Relaxed structures from a DFT study of a regular O atom near the interface of amorphous SiO2 on β-Ga2O3(-201)

They can include metastable forms and reference structures, such as a clean host or a free molecule. Learned potentials proposed many of the starting structures, and made any amorphous part.

A reaction's end (Ga60HO156Si33, charge +1), relaxed in HSE06:
250
Lattice="10.5862 0 0 0.3246 10.5813 0 0 0 27.0751" pbc="T T T"
Ga 4.117 6.869 0.346
Ga 8.009 0.606 0.401
Ga 10.275 2.906 0.693
Ga 1.776 4.773 0.703
O 9.795 1.122 0.84
O 3.532 5.179 0.795
O 5.843 7.196 0.918
O 8.064 9.402 0.899
O 1.458 3.02 1.082
O 8.991 6.555 1.056
O 2.062 0.295 1.198
O 10.795 8.91 1.253
O 6.942 1.655 1.409
O 3.037 8.025 1.396
Ga 6.394 8.857 1.376
O 4.12 2.383 1.489
O 6.306 4.484 1.469
O 5.138 10.121 1.539
O 9.073 3.885 1.586
O 0.847 6.002 1.677
Ga 4.574 4.097 2.219
Ga 0.156 0.09 2.303
Ga 7.447 3.244 2.317
Ga 6.593 6.109 2.342
Ga 9.042 8.47 2.292
Ga 5.325 1.225 2.358
Ga 2.485 2.126 2.43
Ga 1.494 7.551 2.462
Ga 3.542 9.612 2.466
Ga 9.702 5.481 2.555
O 7.219 8.015 2.988
O 0.792 1.555 3.289
O 1.713 9.327 3.34
O 9.53 10.068 3.254
O 2.98 3.715 3.376
O 5.077 5.692 3.371
O 10.063 7.303 3.417
O 3.477 0.755 3.468
O 5.788 2.879 3.464
O 7.964 5.339 3.458
O 6.385 0.095 3.629
O 8.551 2.274 3.643
O 0.155 4.383 3.717
O 4.569 8.531 3.681
O 2.344 6.535 3.792
Ga 8.042 0.613 4.187
Ga 10.233 2.699 4.215
Ga 1.854 4.829 4.258
Ga 4.065 6.872 4.288
Ga 6.214 9.053 4.289
Ga 3.422 0.935 5.327
Ga 5.605 3.079 5.282
Ga 7.781 5.232 5.309
Ga 9.944 7.327 5.301
Ga 1.552 9.422 5.252
O 1.043 7.764 5.846
O 3.236 9.83 5.838
O 5.112 1.399 5.864
O 7.3 3.551 5.851
O 9.48 5.647 5.876
O 0.061 0.042 6.013
O 6.586 6.421 6.024
O 8.731 8.516 5.99
O 7.904 0.718 6.051
O 2.266 2.144 6.084
O 10.105 2.813 6.074
O 4.446 4.255 6.083
O 1.69 4.913 6.107
O 3.86 7.025 6.117
O 6.027 9.167 6.097
Ga 9.395 10.044 7.044
Ga 6.099 0.365 7.141
Ga 0.705 1.565 7.093
Ga 8.306 2.464 7.082
Ga 2.903 3.67 7.13
Ga 10.514 4.549 7.117
Ga 5.06 5.791 7.113
Ga 2.09 6.667 7.098
Ga 7.206 7.926 7.115
Ga 4.24 8.802 7.137
O 9.502 1.225 8.088
O 3.28 5.413 8.125
O 0.538 6.09 8.118
O 5.452 7.551 8.099
O 2.682 8.208 8.102
O 7.621 9.683 8.084
O 4.853 10.365 8.111
O 6.776 1.887 8.158
O 1.107 3.316 8.16
O 8.953 3.959 8.155
O 10.419 8.952 8.241
O 1.71 0.486 8.319
O 6.11 4.72 8.316
O 8.261 6.815 8.285
O 3.93 2.611 8.377
Ga 9.945 7.284 8.834
Ga 7.783 5.153 8.912
Ga 1.515 9.395 8.864
Ga 3.379 0.949 8.98
Ga 5.605 3.069 8.972
Ga 9.359 1.331 9.934
Ga 0.961 3.419 10.041
Ga 3.137 5.518 9.983
Ga 5.279 7.663 9.967
Ga 7.438 9.813 9.958
O 7.003 8.084 10.397
O 9.162 10.24 10.4
O 4.831 5.96 10.468
O 0.423 1.765 10.577
O 2.639 3.871 10.612
O 9.829 7.301 10.683
O 4.194 8.911 10.683
O 1.321 9.409 10.693
O 5.985 0.36 10.819
O 3.151 1.14 10.789
O 5.636 3.237 10.823
O 7.675 5.199 10.781
O 2.039 6.762 10.769
O 10.369 4.571 10.932
O 8.325 2.284 11.26
Ga 7.981 7.034 11.609
Ga 10.227 9.167 11.61
Ga 0.503 6.179 11.688
Ga 2.705 8.365 11.74
Ga 5.743 4.917 11.809
Ga 1.493 0.696 11.909
Ga 6.424 1.835 11.972
Ga 3.542 2.793 12.019
Ga 8.779 4.135 11.98
Ga 4.668 10.448 11.954
O 8.648 8.646 12.455
O 10.383 0.167 12.636
O 6.37 6.474 12.625
O 2.943 9.998 12.681
O 4.763 1.583 12.776
O 4.198 4.414 12.831
O 0.69 7.854 12.832
Ga 9.124 1.407 12.914
O 1.927 2.304 12.927
O 8.963 5.944 12.946
O 1.419 5.155 13.018
O 3.654 7.278 13.006
O 6.971 3.685 13.166
O 5.7 9.37 13.177
O 7.486 0.74 13.336
O 9.687 3.098 13.34
Ga 7.476 9.51 13.525
Ga 3.095 5.678 13.579
Ga 0.84 3.535 13.732
Ga 5.386 7.636 13.716
Si 8.399 6.57 14.414
O 7.38 7.85 14.521
Si 0.542 7.876 14.462
Si 6.971 3.867 14.818
O 9.764 7.214 15.042
O 0.842 9.375 14.951
O 1.651 6.861 15.062
O 7.777 5.252 15.157
O 0.747 4.179 15.445
O 4.827 7.255 15.406
O 7.636 2.55 15.513
O 5.484 3.966 15.494
O 9.24 0.397 15.633
O 3.137 5.157 15.643
Si 1.498 5.492 15.938
Si 0.47 10.446 16.09
O 1.131 1.148 16.29
Si 8.078 1.272 16.384
Si 4.17 4.099 16.402
O 3.218 2.802 16.45
Si 4.843 8.044 16.763
O 3.893 9.383 16.844
O 6.832 0.361 16.893
O 6.364 8.495 17.165
Si 2.092 2.01 17.295
O 0.936 5.926 17.364
O 0.504 9.574 17.441
O 8.856 1.734 17.713
O 4.489 4.589 17.921
O 4.234 7.157 17.997
Si 6.729 9.813 18.005
O 2.985 1.057 18.221
O 8.011 4.147 18.192
O 1.258 2.938 18.338
Si 3.793 10.12 18.288
Si 10.746 6.269 18.736
O 9.124 6.414 18.696
Si 4.855 5.92 18.802
O 6.452 6.157 18.848
O 5.343 10.156 18.836
Si 8.385 2.734 18.861
Si 0.992 9.204 18.927
O 7.974 9.558 19.028
Si 7.872 5.475 19.107
O 2.577 9.448 19.161
O 0.737 7.657 19.278
O 7.033 2.183 19.583
Si 0.564 3.455 19.711
O 0.52 5.065 19.733
O 9.655 2.856 19.846
O 10.556 10.08 19.852
O 4.277 5.89 20.319
Si 9 9.805 20.259
O 7.887 4.983 20.652
O 8.136 0.464 21.123
Si 6.957 1.545 21.074
O 1.307 3.07 21.074
O 9.079 8.562 21.306
O 5.531 0.817 21.362
O 3.369 10.169 21.788
Si 4.379 5.573 21.912
O 3.485 2.252 21.999
Si 7.288 4.353 22.017
Si 4.13 0.813 22.14
O 7.311 2.735 22.1
O 5.724 4.723 22.162
Si 2.317 3.321 22.288
O 3.033 4.762 22.324
O 0.864 8.757 22.565
Si 2.1 9.784 22.744
Si 9.771 8.649 22.764
O 4.48 6.852 22.917
O 1.177 0.586 23.232
O 8.232 4.924 23.186
O 9.279 10.007 23.505
O 9.276 7.349 23.579
O 4.404 0.638 23.733
O 1.532 3.062 23.709
O 2.981 9.207 24.095
Si 8.246 6.212 24.154
O 6.709 6.643 24.306
Si 5.214 7.209 24.344
Si 0.947 1.707 24.366
O 5.54 8.826 24.4
O 9.964 1.599 24.725
Si 4.476 9.957 24.65
Si 9.019 0.255 24.892
H 2.418 8.992 24.927
O 8.721 5.796 25.617
O 4.254 6.908 25.589
O 7.707 0.717 25.668
O 1.735 1.329 25.743
O 10.002 9.729 25.892
O 4.113 10.371 26.149
O 0.228 7.228 26.285
O 1.85 9.299 26.258
Si 2.288 0.134 26.686
O 10.72 4.636 26.72
Si 0.369 8.761 26.704
Si 9.795 6.03 26.781

A reaction's end (Ga60HO156Si33, charge +1), relaxed in HSE06:
250
Lattice="10.5862 0 0 0.3246 10.5813 0 0 0 27.0751" pbc="T T T"
Ga 7.959 0.615 0.352
Ga 4.071 6.842 0.559
Ga 10.22 2.918 0.668
Ga 1.686 4.801 0.693
O 3.463 5.152 0.709
O 9.731 1.145 0.839
O 5.808 7.216 0.879
O 8.014 9.425 0.897
O 1.388 3.063 1.104
O 8.928 6.575 1.07
O 2.035 0.371 1.211
Ga 6.347 8.887 1.345
O 10.739 8.925 1.275
O 6.898 1.667 1.387
O 2.971 8.034 1.414
O 4.089 2.41 1.485
O 6.265 4.505 1.47
O 5.078 10.134 1.506
O 9.028 3.899 1.582
O 0.792 6.022 1.688
Ga 0.103 0.117 2.289
Ga 5.283 1.228 2.331
Ga 7.413 3.243 2.301
Ga 4.555 4.08 2.273
Ga 6.583 6.129 2.342
Ga 8.999 8.493 2.278
Ga 2.436 2.131 2.403
Ga 1.388 7.587 2.492
Ga 3.478 9.664 2.451
Ga 9.659 5.487 2.556
O 7.163 8.023 2.965
O 0.749 1.566 3.294
O 4.996 5.756 3.291
O 1.677 9.352 3.344
O 9.486 10.081 3.259
O 2.939 3.727 3.369
O 10.026 7.326 3.42
O 3.453 0.782 3.464
O 5.755 2.906 3.467
O 7.928 5.357 3.469
O 6.342 0.109 3.61
O 8.506 2.287 3.642
O 10.697 4.395 3.723
O 4.516 8.561 3.659
O 2.291 6.55 3.781
Ga 8 0.623 4.184
Ga 10.193 2.707 4.215
Ga 1.813 4.84 4.254
Ga 4.004 6.909 4.28
Ga 6.162 9.071 4.273
Ga 3.399 0.95 5.322
Ga 5.591 3.082 5.295
Ga 7.765 5.239 5.322
Ga 9.922 7.34 5.307
Ga 1.527 9.443 5.257
O 1.023 7.779 5.842
O 3.215 9.844 5.834
O 5.093 1.402 5.86
O 7.283 3.556 5.855
O 9.462 5.659 5.878
O 0.036 0.056 6.019
O 7.876 0.724 6.05
O 6.561 6.427 6.018
O 8.708 8.526 5.993
O 2.246 2.156 6.085
O 10.081 2.822 6.075
O 4.427 4.266 6.074
O 1.669 4.923 6.105
O 3.836 7.036 6.109
O 6.003 9.172 6.085
Ga 9.372 10.053 7.047
Ga 6.081 0.372 7.143
Ga 0.684 1.576 7.096
Ga 8.289 2.471 7.089
Ga 2.884 3.68 7.127
Ga 10.495 4.557 7.121
Ga 5.039 5.8 7.11
Ga 2.068 6.677 7.098
Ga 7.184 7.934 7.109
Ga 4.219 8.814 7.136
O 9.481 1.232 8.093
O 3.264 5.422 8.12
O 0.519 6.099 8.116
O 5.432 7.559 8.094
O 2.663 8.218 8.097
O 7.599 9.689 8.083
O 4.833 10.373 8.107
O 6.755 1.895 8.155
O 1.089 3.324 8.161
O 8.934 3.97 8.154
O 10.402 8.957 8.239
O 1.692 0.493 8.317
O 6.093 4.726 8.311
O 8.242 6.821 8.279
O 3.915 2.62 8.372
Ga 9.926 7.291 8.837
Ga 7.765 5.161 8.916
Ga 1.497 9.402 8.866
Ga 3.362 0.959 8.979
Ga 5.588 3.078 8.976
Ga 9.352 1.33 9.943
Ga 0.953 3.42 10.046
Ga 3.127 5.519 9.983
Ga 5.272 7.664 9.965
Ga 7.433 9.81 9.963
O 6.997 8.079 10.393
O 9.159 10.234 10.396
O 4.823 5.959 10.461
O 0.42 1.762 10.575
O 2.635 3.87 10.608
O 9.822 7.3 10.684
O 4.188 8.909 10.684
O 1.314 9.407 10.695
O 5.983 0.358 10.823
O 3.147 1.141 10.789
O 5.631 3.238 10.825
O 7.667 5.197 10.783
O 2.03 6.762 10.768
O 10.36 4.57 10.934
O 8.322 2.278 11.267
Ga 7.975 7.033 11.614
Ga 10.223 9.164 11.615
Ga 0.497 6.176 11.693
Ga 2.7 8.361 11.743
Ga 5.734 4.919 11.806
Ga 1.49 0.695 11.912
Ga 6.425 1.833 11.977
Ga 3.54 2.792 12.021
Ga 8.771 4.131 11.988
Ga 4.667 10.445 11.957
O 8.64 8.647 12.452
O 10.379 0.164 12.636
O 6.364 6.471 12.623
O 2.941 9.997 12.68
O 4.761 1.582 12.776
O 4.196 4.414 12.831
O 0.691 7.846 12.836
Ga 9.123 1.404 12.931
O 1.926 2.302 12.926
O 8.964 5.944 12.945
O 1.421 5.149 13.016
O 3.651 7.275 13.009
O 6.991 3.675 13.171
O 5.699 9.364 13.181
O 7.484 0.736 13.345
O 9.692 3.095 13.344
Ga 7.475 9.506 13.535
Ga 3.093 5.676 13.591
Ga 0.844 3.533 13.739
Ga 5.383 7.63 13.721
Si 8.41 6.566 14.419
O 7.386 7.841 14.519
Si 0.555 7.864 14.469
Si 7.002 3.854 14.824
O 9.773 7.211 15.046
O 0.865 9.361 14.951
O 1.658 6.84 15.069
O 7.8 5.244 15.161
O 4.837 7.232 15.409
O 7.674 2.547 15.533
O 5.51 3.957 15.482
O 0.761 4.17 15.454
O 9.27 0.385 15.634
O 3.155 5.143 15.651
Si 1.517 5.475 15.958
Si 0.497 10.424 16.101
O 1.166 1.12 16.291
Si 8.123 1.268 16.405
O 3.256 2.773 16.405
Si 4.197 4.077 16.389
Si 4.871 8.02 16.77
O 6.873 0.363 16.911
O 3.911 9.347 16.858
O 6.394 8.485 17.138
Si 2.144 1.986 17.275
O 0.973 5.904 17.391
O 0.53 9.542 17.443
O 8.939 1.716 17.718
O 4.523 4.551 17.913
O 4.298 7.122 18.014
Si 6.757 9.793 17.998
O 3.05 1.048 18.199
O 8.177 4.14 18.221
O 1.332 2.939 18.309
Si 3.823 10.103 18.296
Si 4.918 5.87 18.797
O 6.517 6.089 18.83
Si 0.23 6.247 18.786
O 9.196 6.414 18.77
O 5.375 10.121 18.833
Si 8.519 2.717 18.886
Si 1.014 9.194 18.943
O 7.995 9.515 19.014
Si 7.951 5.452 19.136
O 2.595 9.457 19.162
O 0.809 7.641 19.306
O 7.141 2.208 19.58
Si 0.699 3.419 19.724
O 0.613 5.032 19.77
O 10.55 10.067 19.837
O 9.79 2.806 19.88
O 4.351 5.821 20.323
Si 9.002 9.771 20.257
O 7.929 4.966 20.684
O 1.554 2.991 21.015
O 8.093 0.41 21.125
Si 6.972 1.551 21.053
O 5.483 0.954 21.254
O 9.097 8.525 21.293
O 3.332 10.301 21.722
Si 4.426 5.528 21.917
Si 7.345 4.322 22.046
O 7.363 2.709 22.108
Si 4.193 0.767 22.201
O 5.781 4.708 22.226
O 3.563 2.219 22.449
Si 2.366 3.282 22.373
O 3.087 4.734 22.369
O 0.904 8.817 22.466
Si 9.863 8.635 22.718
Si 2.163 9.802 22.783
O 4.52 6.829 22.918
O 8.294 4.876 23.224
O 1.193 0.594 23.296
O 9.484 7.274 23.513
O 9.267 9.928 23.504
O 4.737 0.236 23.632
O 1.394 3.114 23.689
O 6.873 6.838 24.033
O 3.027 9.17 23.994
Si 8.37 6.24 24.078
Si 5.331 7.108 24.298
Si 0.855 1.733 24.362
O 9.858 1.591 24.656
Si 4.349 9.829 24.673
Si 8.963 0.223 24.861
O 5.297 8.569 24.968
O 7.641 0.697 25.628
H 4.511 5.329 25.564
O 8.656 5.9 25.613
O 4.582 6.289 25.565
O 1.557 1.458 25.812
O 9.924 9.74 25.924
O 3.686 0.006 26.055
O 10.79 7.259 26.323
O 1.796 9.387 26.337
Si 2.198 0.219 26.655
O 10.642 4.671 26.711
Si 0.355 8.809 26.706
Si 9.741 6.084 26.782

A reaction's end (Ga60HO156Si33, charge +1), relaxed in r2SCAN:
250
Lattice="10.5862 0 0 0.3246 10.5813 0 0 0 27.0751" pbc="T T T"
Ga 4.123 6.857 0.345
Ga 8.016 0.6 0.412
Ga 10.285 2.893 0.677
Ga 1.786 4.762 0.702
O 9.808 1.105 0.848
O 3.546 5.165 0.811
O 5.857 7.183 0.906
O 8.086 9.382 0.886
O 1.469 3.006 1.084
O 8.993 6.542 1.053
O 2.062 0.285 1.2
O 10.808 8.908 1.243
O 6.948 1.646 1.42
O 3.044 8.014 1.402
Ga 6.404 8.848 1.362
O 4.124 2.368 1.483
O 6.318 4.471 1.458
O 5.144 10.111 1.533
O 9.084 3.871 1.577
O 0.859 5.994 1.676
Ga 4.585 4.087 2.219
Ga 0.164 0.085 2.312
Ga 7.46 3.239 2.327
Ga 6.61 6.099 2.333
Ga 9.048 8.456 2.296
Ga 5.33 1.212 2.367
Ga 2.493 2.118 2.442
Ga 1.506 7.535 2.477
Ga 3.557 9.593 2.474
Ga 9.717 5.465 2.552
O 7.233 7.997 2.985
O 0.81 1.542 3.306
O 1.721 9.319 3.341
O 9.539 10.053 3.26
O 2.999 3.697 3.393
O 5.099 5.675 3.376
O 10.081 7.293 3.415
O 3.494 0.741 3.469
O 5.795 2.87 3.465
O 7.978 5.314 3.454
O 6.395 0.079 3.63
O 8.562 2.264 3.645
O 0.169 4.371 3.716
O 4.584 8.515 3.686
O 2.36 6.521 3.8
Ga 8.051 0.603 4.194
Ga 10.245 2.689 4.225
Ga 1.868 4.815 4.269
Ga 4.085 6.853 4.299
Ga 6.233 9.033 4.296
Ga 3.425 0.934 5.331
Ga 5.604 3.084 5.283
Ga 7.783 5.231 5.308
Ga 9.947 7.325 5.303
Ga 1.553 9.423 5.256
O 3.239 9.828 5.843
O 5.115 1.4 5.87
O 7.301 3.549 5.857
O 9.483 5.644 5.88
O 1.047 7.762 5.851
O 0.057 0.048 6.004
O 6.582 6.428 6.01
O 8.726 8.521 5.976
O 7.901 0.72 6.057
O 2.263 2.15 6.073
O 10.104 2.816 6.082
O 4.441 4.263 6.076
O 1.689 4.913 6.115
O 3.861 7.027 6.124
O 6.027 9.169 6.103
Ga 9.396 10.045 7.05
Ga 6.105 0.364 7.144
Ga 0.708 1.565 7.1
Ga 8.309 2.464 7.088
Ga 2.904 3.668 7.137
Ga 10.516 4.548 7.125
Ga 5.061 5.791 7.122
Ga 2.093 6.666 7.105
Ga 7.208 7.926 7.119
Ga 4.244 8.8 7.141
O 9.509 1.221 8.091
O 3.286 5.41 8.13
O 0.544 6.084 8.132
O 5.459 7.547 8.104
O 2.69 8.203 8.116
O 7.63 9.679 8.086
O 4.863 10.358 8.122
O 6.786 1.881 8.175
O 1.114 3.312 8.164
O 8.96 3.953 8.172
O 10.424 8.949 8.238
O 1.718 0.484 8.316
O 6.115 4.715 8.313
O 8.264 6.812 8.281
O 3.935 2.606 8.374
Ga 9.948 7.283 8.841
Ga 7.786 5.152 8.921
Ga 1.52 9.395 8.87
Ga 3.388 0.944 8.99
Ga 5.606 3.066 8.982
Ga 9.352 1.345 9.939
Ga 0.961 3.425 10.048
Ga 3.134 5.527 9.99
Ga 5.275 7.673 9.973
Ga 7.433 9.825 9.962
O 7.003 8.092 10.402
O 9.161 10.247 10.404
O 4.832 5.965 10.47
O 0.422 1.768 10.583
O 2.642 3.876 10.617
O 9.823 7.312 10.689
O 4.185 8.927 10.678
O 1.319 9.429 10.699
O 5.976 0.376 10.814
O 3.152 1.148 10.798
O 5.618 3.242 10.832
O 7.667 5.204 10.788
O 2.026 6.777 10.755
O 10.361 4.579 10.928
O 8.319 2.293 11.267
Ga 7.983 7.044 11.615
Ga 10.225 9.176 11.615
Ga 0.499 6.183 11.694
Ga 2.696 8.373 11.743
Ga 5.744 4.925 11.816
Ga 1.492 0.701 11.914
Ga 6.425 1.845 11.982
Ga 3.549 2.805 12.024
Ga 8.776 4.141 11.991
Ga 4.666 10.457 11.96
O 8.651 8.655 12.469
O 6.373 6.483 12.629
O 10.384 0.17 12.652
O 2.942 10.003 12.697
O 4.764 1.59 12.796
O 4.202 4.424 12.847
O 0.699 7.863 12.828
Ga 9.127 1.411 12.935
O 1.932 2.309 12.935
O 1.424 5.158 13.014
O 8.973 5.952 12.952
O 3.657 7.285 12.991
O 6.972 3.697 13.166
O 5.703 9.38 13.18
O 7.48 0.75 13.346
O 9.687 3.106 13.354
Ga 7.48 9.517 13.548
Ga 3.097 5.692 13.598
Ga 0.846 3.541 13.741
Ga 5.385 7.643 13.713
Si 8.409 6.578 14.426
Si 0.555 7.887 14.461
O 7.38 7.854 14.537
Si 6.974 3.874 14.824
O 0.866 9.385 14.944
O 9.776 7.228 15.05
O 1.666 6.866 15.056
O 7.784 5.258 15.167
O 4.811 7.247 15.393
O 7.642 2.552 15.507
O 5.485 3.97 15.499
O 0.734 4.192 15.453
O 9.233 0.387 15.606
O 3.137 5.157 15.648
Si 1.499 5.502 15.946
Si 0.468 10.449 16.084
O 1.115 1.162 16.28
Si 8.075 1.263 16.37
O 3.211 2.793 16.434
Si 4.165 4.091 16.403
Si 4.824 8.044 16.751
O 3.88 9.39 16.83
O 6.823 0.353 16.87
O 6.348 8.487 17.157
Si 2.078 2.018 17.292
O 0.941 5.949 17.37
O 0.494 9.574 17.435
O 8.859 1.717 17.701
O 4.468 4.576 17.929
O 4.202 7.15 17.976
Si 6.722 9.809 17.994
O 2.962 1.061 18.226
O 8.004 4.14 18.163
O 1.245 2.96 18.326
Si 3.782 10.124 18.282
Si 10.727 6.281 18.737
O 9.104 6.421 18.664
Si 8.374 2.726 18.842
Si 4.833 5.921 18.792
O 6.433 6.157 18.814
O 5.336 10.162 18.824
Si 0.982 9.212 18.93
O 7.973 9.557 19.013
Si 7.855 5.473 19.075
O 2.572 9.436 19.152
O 0.707 7.669 19.293
O 7.014 2.178 19.554
Si 0.546 3.461 19.709
O 0.489 5.073 19.735
O 9.637 2.853 19.839
O 10.552 10.103 19.849
O 4.26 5.912 20.311
Si 8.995 9.812 20.252
O 7.87 4.987 20.624
O 8.121 0.472 21.111
Si 6.934 1.547 21.053
O 1.29 3.07 21.071
O 5.51 0.818 21.335
O 9.074 8.567 21.3
O 3.336 10.191 21.775
Si 4.358 5.59 21.906
O 3.486 2.271 21.994
Si 7.269 4.362 21.994
Si 4.111 0.816 22.13
O 7.292 2.743 22.075
O 5.706 4.737 22.147
Si 2.309 3.329 22.282
O 3.009 4.779 22.312
O 0.851 8.758 22.58
Si 9.766 8.66 22.762
Si 2.106 9.777 22.79
O 4.459 6.866 22.916
O 1.137 0.595 23.221
O 8.217 4.939 23.161
O 9.256 10.024 23.496
O 9.247 7.37 23.592
O 4.408 0.64 23.72
O 1.53 3.073 23.712
Si 8.222 6.217 24.145
O 2.955 9.248 24.125
Si 0.926 1.717 24.349
O 6.681 6.63 24.319
Si 5.187 7.216 24.349
O 5.519 8.825 24.426
Si 4.422 9.948 24.619
O 9.939 1.637 24.722
Si 9.017 0.274 24.878
H 2.256 9.039 25.293
O 8.711 5.776 25.604
O 4.225 6.885 25.593
O 7.709 0.695 25.685
O 1.695 1.322 25.747
O 10.08 9.761 25.853
O 4.128 10.405 26.143
O 10.802 7.22 26.269
O 1.897 9.26 26.282
Si 2.33 0.185 26.695
O 0.141 4.626 26.712
Si 0.347 8.745 26.703
Si 9.783 6.011 26.765
